Relaxed structures: Ag3In with Cu on 2 of 15 Ag sites

The cell and atoms relaxed within their starting symmetry. The learned potential PET-MAD chose the sites of any additives.

The crystal (Ag13Cu2In5), relaxed in r2SCAN:
{"group": "C2/m", "cell": {"a": 16.266, "b": 6.05, "c": 7.322, "beta": 99.18}, "sites": [["Ag", "2b", 0, 0.5, 0], ["Ag", "4i", 0.1114, 0, 0.3791], ["Ag", "4i", 0.2045, 0.5, 0.766], ["Ag", "8j", 0.0471, 0.2499, 0.6848], ["Ag", "8j", 0.1534, 0.2514, 0.0635], ["Cu", "4f", 0.25, 0.25, 0.5], ["In", "2a", 0, 0, 0], ["In", "4i", 0.1098, 0.5, 0.3812], ["In", "4i", 0.2028, 0, 0.7665]]}
